Relaxed point defects in NaNbO3 (R-3)

Each is one defect in a periodic cell, named by the atoms that it adds and removes. Nearby atoms may have rearranged, and its site needn't be the most stable one. Unless it was free, the lattice is the bulk crystal's, which may come from another functional.

One interstitial H atom (HNa12Nb12O36, charge +1), loosely relaxed in r2SCAN:
61
Lattice="-2.6708 -7.7099 5.1811 -8.0124 1.542 5.1811 -8.0124 -1.542 -5.1811" pbc="T T T"
O -9.683 -1.275 -3.75
Nb -8.075 -1.545 -2.842
O -9.111 -5.95 -1.457
O -11.782 -1.326 -1.467
O -8.597 -3.003 -1.424
O -6.39 -1.188 -1.241
Na -10.736 -3.108 -0.393
Na -5.334 -3.11 -0.357
H -6.503 -0.622 -0.435
Na -13.369 -1.538 0.349
Na -2.668 -1.545 0.334
Na -10.684 -6.19 0.375
Na -8.193 -1.638 0.437
O -6.987 0.233 1.317
O -7.4 -6.178 1.417
O -9.72 -4.325 1.44
O -12.293 -3.304 1.442
O -6.938 -3.275 1.447
O -10.169 -1.621 1.416
O -4.716 -1.633 1.439
O -12.381 0.304 1.41
O -9.569 -7.97 1.532
O -12.767 -6.236 1.452
O -4.367 -4.355 1.455
O -15.069 -4.338 1.452
O -15.406 -1.588 1.507
Nb -13.377 -4.628 2.281
Nb -2.664 -4.624 2.281
Nb -8.047 -4.538 2.313
Nb -10.68 -0.001 2.266
Nb -5.332 -0.028 2.26
Nb -7.919 -7.578 2.732
Nb -13.39 -7.698 2.884
Nb -16.025 -3.085 2.892
Nb -10.737 -3.072 2.872
Nb -5.326 -3.097 2.885
O -11.691 -8 3.737
O -6.307 -7.952 3.669
O -13.984 -6.106 3.724
O -8.609 -6.084 3.697
O -3.252 -6.146 3.703
O -11.801 -4.4 3.718
O -6.449 -4.39 3.726
O -14.344 -3.375 3.73
O -3.653 -3.405 3.739
O -9.013 -3.332 3.705
O -11.309 -1.463 3.71
O -5.928 -1.48 3.704
O -9.102 0.199 3.658
Na -16.06 -6.202 4.729
Na -10.714 -6.134 4.758
Na -5.325 -6.147 4.795
Na -8.003 -1.526 4.806
Na -13.349 -4.624 5.529
Na -8.011 -4.637 5.55
O -12.258 -6.418 6.566
O -6.897 -6.411 6.61
O -10.093 -4.689 6.594
O -9.6 -1.745 6.636
Nb -10.688 -6.173 7.99
O -9.007 -6.484 8.829

One interstitial H atom (HNa12Nb12O36, atomic moments summing to 0.9 μB), loosely relaxed in r2SCAN:
61
Lattice="-2.6708 -7.7099 5.1811 -8.0124 1.542 5.1811 -8.0124 -1.542 -5.1811" pbc="T T T"
O -9.674 -1.267 -3.738
Nb -8.039 -1.513 -2.842
O -9.106 -5.944 -1.463
O -11.778 -1.335 -1.468
O -8.583 -3.004 -1.42
O -6.393 -1.178 -1.267
H -6.537 -0.601 -0.48
Na -10.73 -3.126 -0.392
Na -5.345 -3.104 -0.358
Na -13.368 -1.555 0.346
Na -2.667 -1.527 0.322
Na -10.678 -6.176 0.369
Na -8.159 -1.697 0.477
O -7.436 -6.191 1.246
O -6.995 0.219 1.336
O -4.366 -4.366 1.439
O -12.289 -3.307 1.422
O -10.143 -1.634 1.422
O -4.708 -1.627 1.438
O -12.385 0.241 1.417
O -9.592 -7.929 1.512
O -12.756 -6.234 1.456
O -9.727 -4.359 1.481
O -15.061 -4.332 1.45
O -6.913 -3.304 1.497
O -15.399 -1.573 1.506
Nb -13.355 -4.612 2.276
Nb -2.675 -4.613 2.284
Nb -10.711 -0.011 2.257
Nb -5.333 -0.033 2.262
Nb -8.045 -4.674 2.35
Nb -7.892 -7.509 2.725
Nb -13.383 -7.701 2.885
Nb -16.021 -3.079 2.89
Nb -10.684 -3.065 2.885
Nb -5.382 -3.119 2.868
O -6.261 -7.884 3.63
O -11.692 -8.002 3.749
O -13.978 -6.112 3.723
O -3.252 -6.142 3.709
O -11.797 -4.385 3.715
O -6.441 -4.448 3.748
O -14.331 -3.363 3.716
O -3.668 -3.415 3.716
O -9.002 -3.265 3.718
O -5.929 -1.492 3.709
O -11.324 -1.447 3.7
O -9.095 0.197 3.671
O -8.721 -6.049 3.76
Na -16.06 -6.198 4.742
Na -10.75 -6.136 4.784
Na -5.301 -6.144 4.818
Na -7.999 -1.51 4.815
Na -13.348 -4.623 5.514
Na -8.03 -4.631 5.546
O -12.257 -6.421 6.572
O -6.901 -6.409 6.614
O -10.099 -4.685 6.604
O -9.603 -1.733 6.637
Nb -10.701 -6.179 7.997
O -9.008 -6.486 8.833

One interstitial H atom (HNa26Nb26O78, charge -1), loosely relaxed in r2SCAN:
131
Lattice="-2.6708 10.7939 5.1811 10.6832 -3.084 5.1811 8.0124 7.7099 -5.1811" pbc="T T T"
Nb 8.038 7.717 -2.883
Nb 8.008 4.627 -2.305
Nb 5.349 9.237 -2.296
Nb 10.683 9.251 -1.998
O 4.362 4.333 -1.45
O 9.689 4.335 -1.452
O 7.372 6.211 -1.47
O 6.926 12.57 -1.455
O 12.771 6.23 -1.436
O 9.578 7.779 -1.448
O 4.252 7.927 -1.44
O 7.025 8.951 -1.434
O 9.961 10.944 -1.448
Na 5.328 6.161 -0.364
Na 16.039 6.156 -0.363
Na 5.338 15.411 -0.378
Na 10.72 6.115 -0.349
Na 7.946 10.794 -0.35
Na 2.673 1.542 -0.247
H 10.686 9.249 0.017
Na 7.982 7.654 0.349
Na 13.425 7.706 0.347
Na 5.343 3.08 0.388
Na 10.682 3.068 0.366
Na 2.675 7.701 0.383
Na 5.331 12.342 0.365
Na 10.65 12.383 0.35
O 6.436 1.311 1.432
O 8.614 3.017 1.444
O 0.99 4.917 1.434
O 9.113 5.93 1.434
O 11.414 7.552 1.448
O 14.347 9.548 1.435
O 11.796 10.724 1.448
O 3.265 12.267 1.45
O 8.601 12.273 1.436
O 6.321 14.157 1.446
O 3.749 15.187 1.442
O 5.933 16.898 1.433
O 11.78 1.317 1.453
O 13.961 3.012 1.464
O 6.332 4.909 1.456
O 11.661 4.859 1.473
O 17.015 4.913 1.452
O 3.765 5.937 1.452
O 14.444 5.932 1.457
O 5.932 7.652 1.456
O 16.621 7.65 1.455
O 3.647 9.532 1.463
O 8.856 9.477 1.452
O 6.395 10.599 1.47
O 11.677 14.164 1.457
O 9.102 15.191 1.457
O 3.59 0.244 1.587
O 1.092 1.394 1.592
O 3.338 2.984 1.594
Nb 10.689 9.247 1.993
Nb 5.321 0.013 2.295
Nb 2.669 4.601 2.298
Nb 8.026 4.624 2.298
Nb 13.349 4.619 2.309
Nb 5.345 9.259 2.307
Nb 16.021 9.261 2.298
Nb 2.666 13.872 2.295
Nb 8.008 13.863 2.299
Nb 8.014 1.531 2.874
Nb 13.356 1.534 2.887
Nb 0.008 6.173 2.875
Nb 5.329 6.168 2.886
Nb 10.685 6.195 2.885
Nb 2.668 10.794 2.885
Nb 8.046 10.773 2.889
Nb 13.329 10.779 2.886
Nb 10.691 15.43 2.885
O 10.013 7.807 3.587
O 12.268 9.388 3.587
O 9.773 10.553 3.599
O 10.092 -1.477 3.732
O 6.962 0.189 3.71
O 12.277 0.206 3.737
O 4.499 1.317 3.729
O 9.712 1.26 3.719
O 7.425 3.136 3.726
O 12.759 3.129 3.742
O 4.243 4.861 3.75
O 9.589 4.854 3.731
O 1.696 5.93 3.711
O 7.023 5.88 3.729
O 12.366 5.873 3.749
O -0.604 7.779 3.72
O 4.743 7.774 3.74
O 15.434 7.764 3.728
O 1.577 9.475 3.729
O 6.925 9.477 3.748
O -0.975 10.525 3.736
O 4.349 10.516 3.739
O 15.039 10.501 3.729
O 2.058 12.393 3.736
O 7.425 12.397 3.727
O 4.251 14.087 3.719
O 9.597 14.105 3.73
O 14.949 14.106 3.743
O 12.375 15.136 3.74
O 12.766 12.394 3.75
Na 5.374 3.14 4.833
Na 10.682 3.093 4.801
Na 2.674 7.725 4.819
Na 8.011 7.709 4.798
Na 13.356 7.704 4.793
Na 5.353 12.335 4.798
Na 10.689 12.337 4.798
Na 10.682 9.248 5.424
Na 8.025 4.626 5.549
Na 10.688 -0.002 5.57
Na 0 9.251 5.57
Na 5.338 9.25 5.56
Na 13.359 13.881 5.563
O 9.107 2.864 6.626
O 11.282 4.579 6.623
O 8.994 6.456 6.633
O 6.434 7.498 6.647
O 11.764 7.5 6.626
O 3.264 9.19 6.632
O 8.629 9.191 6.627
O 6.34 11.07 6.622
O 11.66 11.059 6.627
O 5.986 4.582 6.655
Nb 5.349 6.165 7.49
Nb 10.684 6.175 7.477
Nb 8.02 10.789 7.477
Nb 8.018 7.712 8.069
